Relaxed structures from a DFT study of these cases:
- W in place of one Ir atom in the top plane of the Ir(111) surface
- W in place of one Ir atom 2.2 Å below the Ir(111) surface
- W in place of one Ir atom 4.4 Å below the Ir(111) surface

They can include metastable forms, forms that only their symmetry keeps from distorting, and reference structures, such as a clean host or a free molecule. Many lattices were held, and may come from another functional. Learned potentials proposed many of the starting structures, and made any amorphous part.

A slab (53 Ir and 1 W atoms), relaxed in rev-vdW-DF2 with the first 18 atoms held:
54
Lattice="8.1915 0 0 -4.0958 7.0941 0 0 0 24.6" pbc="T T F"
Ir 1.365 0.788 5.5
Ir 4.096 0.788 5.5
Ir 6.826 0.788 5.5
Ir 0 3.153 5.5
Ir 2.731 3.153 5.5
Ir 5.461 3.153 5.5
Ir -1.365 5.518 5.5
Ir 1.365 5.518 5.5
Ir 4.096 5.518 5.5
Ir 0 0 7.73
Ir 2.731 0 7.73
Ir 5.461 0 7.73
Ir -1.365 2.365 7.73
Ir 1.365 2.365 7.73
Ir 4.096 2.365 7.73
Ir -2.73 4.729 7.73
Ir 0 4.729 7.73
Ir 2.73 4.729 7.73
Ir 0.002 1.573 9.939
Ir 2.73 1.576 9.947
Ir 5.459 1.573 9.939
Ir -1.365 3.941 9.929
Ir 1.369 3.941 9.939
Ir 4.092 3.941 9.939
Ir -2.732 6.309 9.939
Ir 0.002 6.309 9.939
Ir 2.731 6.305 9.937
Ir -0.007 3.157 12.144
Ir 5.468 3.157 12.144
Ir -1.365 5.509 12.144
Ir 1.363 0.787 12.179
Ir 4.097 0.787 12.178
Ir 6.826 0.792 12.177
Ir 2.73 3.155 12.178
Ir 1.362 5.515 12.177
Ir 4.1 5.515 12.178
Ir 2.731 0.014 14.423
Ir -1.365 2.377 14.377
Ir 1.378 2.356 14.424
Ir 4.083 2.357 14.423
Ir -2.719 4.723 14.377
Ir -0.01 4.723 14.377
Ir 2.731 4.735 14.403
Ir 1.371 7.09 14.402
Ir 4.09 7.09 14.403
Ir 0.018 1.566 16.585
W 2.732 1.576 16.552
Ir 5.445 1.566 16.584
Ir -1.364 3.94 16.571
Ir 1.383 3.93 16.585
Ir 4.08 3.93 16.584
Ir -2.729 6.325 16.584
Ir 0 6.325 16.584
Ir 2.732 6.305 16.596

A slab (53 Ir and 1 W atoms), relaxed in rev-vdW-DF2 with the first 18 atoms held:
54
Lattice="8.1915 0 0 -4.0958 7.0941 0 0 0 24.6" pbc="T T F"
Ir 1.365 0.788 5.5
Ir 4.096 0.788 5.5
Ir 6.826 0.788 5.5
Ir 0 3.153 5.5
Ir 2.731 3.153 5.5
Ir 5.461 3.153 5.5
Ir -1.365 5.518 5.5
Ir 1.365 5.518 5.5
Ir 4.096 5.518 5.5
Ir 0 0 7.73
Ir 2.731 0 7.73
Ir 5.461 0 7.73
Ir -1.365 2.365 7.73
Ir 1.365 2.365 7.73
Ir 4.096 2.365 7.73
Ir -2.73 4.729 7.73
Ir 0 4.729 7.73
Ir 2.73 4.729 7.73
Ir 0.009 1.581 9.928
Ir 2.722 1.581 9.928
Ir 5.461 1.573 9.94
Ir -1.364 3.94 9.943
Ir 1.365 3.931 9.928
Ir 4.095 3.94 9.943
Ir -2.73 6.307 9.943
Ir 0.003 6.308 9.94
Ir 2.728 6.307 9.94
Ir 1.365 0.79 12.18
Ir 4.105 0.783 12.172
Ir 6.817 0.783 12.172
Ir 0.001 3.152 12.18
Ir 2.73 3.152 12.18
Ir 5.461 3.156 12.172
Ir -1.368 5.516 12.172
Ir 1.365 5.528 12.172
Ir 4.099 5.516 12.172
Ir 2.769 0.002 14.389
Ir 8.153 0.002 14.389
Ir 4.113 2.33 14.39
Ir 6.809 2.33 14.389
Ir 1.365 2.365 14.393
Ir -2.73 4.729 14.384
Ir 0.021 4.762 14.389
Ir 2.71 4.762 14.389
W 5.461 0 14.452
Ir 5.461 1.549 16.59
Ir 0.009 1.581 16.574
Ir 2.722 1.582 16.574
Ir -1.378 3.949 16.551
Ir 1.366 3.931 16.574
Ir 4.111 3.949 16.551
Ir -2.73 6.29 16.55
Ir 0.023 6.32 16.59
Ir 2.708 6.32 16.59

A slab (53 Ir and 1 W atoms), relaxed in rev-vdW-DF2 with the first 18 atoms held:
54
Lattice="8.1915 0 0 -4.0958 7.0941 0 0 0 24.6" pbc="T T F"
Ir 1.365 0.788 5.5
Ir 4.096 0.788 5.5
Ir 6.826 0.788 5.5
Ir 0 3.153 5.5
Ir 2.731 3.153 5.5
Ir 5.461 3.153 5.5
Ir -1.365 5.518 5.5
Ir 1.365 5.518 5.5
Ir 4.096 5.518 5.5
Ir 0 0 7.73
Ir 2.731 0 7.73
Ir 5.461 0 7.73
Ir -1.365 2.365 7.73
Ir 1.365 2.365 7.73
Ir 4.096 2.365 7.73
Ir -2.73 4.729 7.73
Ir 0 4.729 7.73
Ir 2.73 4.729 7.73
Ir 2.73 1.582 9.944
Ir 1.37 3.938 9.944
Ir 4.09 3.938 9.944
Ir -0.005 1.574 9.951
Ir 5.466 1.574 9.951
Ir -1.365 3.949 9.954
Ir -2.724 6.302 9.954
Ir -0.007 6.302 9.955
Ir 2.73 6.311 9.951
Ir 1.382 0.76 12.182
Ir 4.077 0.76 12.182
Ir 6.826 0.788 12.182
Ir -0.016 3.182 12.182
Ir 2.73 3.153 12.176
Ir 5.476 3.182 12.182
W -1.366 5.518 12.18
Ir 1.331 5.517 12.182
Ir 4.128 5.517 12.182
Ir 5.464 0.002 14.397
Ir 8.187 0.002 14.397
Ir 1.369 2.368 14.395
Ir 4.089 2.368 14.395
Ir 6.825 2.361 14.397
Ir -2.723 4.735 14.401
Ir -0.01 4.734 14.402
Ir 2.729 4.724 14.395
Ir -1.367 7.084 14.401
Ir 0.009 1.583 16.576
Ir 2.729 1.588 16.608
Ir 5.45 1.583 16.575
Ir -1.367 3.938 16.591
Ir 1.375 3.936 16.608
Ir 4.084 3.936 16.608
Ir -2.734 6.307 16.591
Ir 0.001 6.308 16.591
Ir 2.729 6.294 16.575
